Relaxed surfaces of Mg2NbTiNO5 (P1)

Miller indices refer to the conventional cell with roughly a = 5.6 Å, b = 5.5 Å, c = 5.6 Å, alpha = 55.1°, beta = 54.7°, gamma = 55.4°. A slab's termination, or an adsorbate's site, needn't be the most stable one. Unless it was free, the lattice is the bulk crystal's, which may come from another functional.

A (110) slab (6 Mg, 3 N, 3 Nb, 15 O and 3 Ti atoms), relaxed in r2SCAN with the first 10 atoms held:
30
Lattice="5.1867 0 0 0.0151 5.5935 0 0 0 24.5593" pbc="T T F"
O 1.747 4.651 11.085
O 0.767 1.923 11.222
Mg 2.595 1.136 11.471
Ti 5.185 3.884 11.632
O 3.712 2.651 12.275
N 4.274 5.426 12.271
Nb 5.165 1.316 12.987
Mg 2.602 4.183 13.068
O 0.769 3.403 13.329
O 1.755 0.64 13.475
O 4.295 2.324 7.513
O 3.447 5.152 7.586
Mg 5.128 4.15 7.89
Ti 2.898 1.394 8.024
O 1.129 0.111 8.536
N 1.668 2.929 8.49
Nb 2.515 4.407 9.212
Mg 0.133 1.683 9.326
O 3.436 1.02 9.715
O 4.349 3.836 9.858
O 4.269 1.479 14.804
O 3.466 4.259 14.864
Mg 0.173 3.619 15.165
Ti 2.46 0.898 15.353
O 1.13 5.174 16.042
N 1.638 2.362 16.101
Nb 2.856 3.9 16.57
Mg 5.081 1.131 16.66
O 3.369 0.166 17.014
O 4.295 2.978 17.201

A (121) slab (8 Mg, 4 N, 4 Nb, 20 O and 4 Ti atoms), relaxed in r2SCAN with the first 18 atoms held:
40
Lattice="5.1449 0 0 -0.0665 7.6382 0 0 0 25.6773" pbc="T T F"
O 0.791 0.569 10.861
N 4.316 4.324 10.978
Nb 5.086 2.627 11.228
Mg -0.011 6.38 11.262
Mg 2.593 0.956 11.637
Ti 2.657 4.819 11.767
O 1.752 3.059 11.931
O 3.269 6.73 12.043
O 4.217 1.905 12.832
O 1.034 5.717 12.845
O 3.257 4.652 13.589
N 1.704 0.769 13.706
Mg 2.521 2.825 13.99
Nb 2.408 6.711 13.955
Mg 5.059 5.039 14.365
Ti 0.045 1.263 14.494
O 4.218 7.142 14.658
O 0.657 3.175 14.77
O 1.124 5.327 7.43
O 3.347 4.218 8.207
N 1.936 0.304 8.256
Nb 2.428 5.968 8.455
Mg 2.596 2.437 8.685
Mg -0.033 4.557 8.848
Ti 0.347 0.63 9.058
O 4.41 6.653 9.081
O 0.702 2.66 9.232
O 3.7 1.676 10.15
O 1.647 5.467 10.164
O 3.595 2.065 15.543
O 1.48 6.002 15.575
N 4.158 4.856 16.406
O 0.693 1.075 16.45
Mg 4.84 6.921 16.603
Nb 4.974 3.086 16.812
Ti 2.537 5.336 17.029
Mg 2.589 1.302 17.129
O 1.464 3.853 17.547
O 3.028 7.032 17.573
O 3.953 2.413 18.124

A (011) slab (6 Mg, 3 N, 3 Nb, 15 O and 3 Ti atoms), relaxed in r2SCAN with the first 10 atoms held:
30
Lattice="5.1471 0 0 0.1612 5.4926 0 0 0 24.8132" pbc="T T F"
N 1.006 4.425 11.182
O 1.951 1.598 11.301
Mg 0.139 2.414 11.605
Nb 2.69 5.168 11.57
O 4.174 0.958 12.43
O 3.655 3.656 12.432
Ti 2.798 2.048 13.221
Mg 0.219 4.938 13.236
O 1.925 0.241 13.497
O 0.995 2.887 13.632
N 3.487 1.251 7.427
O 4.561 3.967 7.565
Nb 4.951 2.1 7.918
Mg 2.866 4.894 7.927
O 1.026 0.566 8.617
O 1.676 3.413 8.613
Ti 0.343 4.522 9.35
Mg 2.588 1.848 9.428
O 4.497 2.549 9.753
O 3.635 5.231 9.873
N 3.586 2.063 14.953
O 4.612 4.743 15.068
Nb 0.161 2.681 15.394
Mg 2.706 5.45 15.415
O 1.074 1.207 16.279
O 1.674 3.976 16.324
Ti 5.133 5.101 16.816
Mg 2.8 2.419 16.936
O 4.533 3.376 17.224
O 3.606 0.594 17.327

A (1-10) slab (8 Mg, 4 N, 4 Nb, 20 O and 4 Ti atoms), relaxed in r2SCAN with the first 16 atoms held:
40
Lattice="5.5936 0 0 0.6519 7.3894 0 0 0 24.5991" pbc="T T F"
O 0.927 0.801 10.334
O 5.041 2.908 10.334
Nb 4.432 1.142 11.119
Ti 1.407 2.497 11.108
Mg 4.828 4.755 11.096
Mg 1.78 6.353 11.097
O 1.283 4.348 11.934
N 2.946 1.857 12.022
O 5.293 6.738 11.955
O 0.169 1.852 12.577
O 4.043 4.493 12.927
O 2.563 6.599 12.927
Mg 1.699 1.057 13.689
Mg 4.244 2.655 13.69
Nb 1.954 4.833 13.713
Ti 4.522 6.189 13.701
O 0.248 2.638 7.602
O 3.159 4.487 7.571
O 2.782 7.263 7.638
Nb 1.35 4.095 8.132
Mg 0.535 0.669 8.397
Ti 3.917 6.25 8.489
Mg 4.059 2.826 8.572
N 5.894 5.524 8.67
O 4.141 0.739 9.189
O 2.219 3.118 9.533
O 3.345 5.732 10.09
O 3.681 0.65 14.435
O 2.23 3.014 14.459
N 6.063 5.574 14.551
O 3.29 5.529 15.198
O 5.091 2.856 15.586
O 0.908 0.808 15.745
Nb 4.379 1.015 16.205
Ti 1.583 2.654 16.247
Mg 4.949 4.758 16.262
Mg 1.664 6.258 16.337
O 1.265 4.311 16.923
O 5.327 6.704 16.987
N 3.025 1.877 17.125
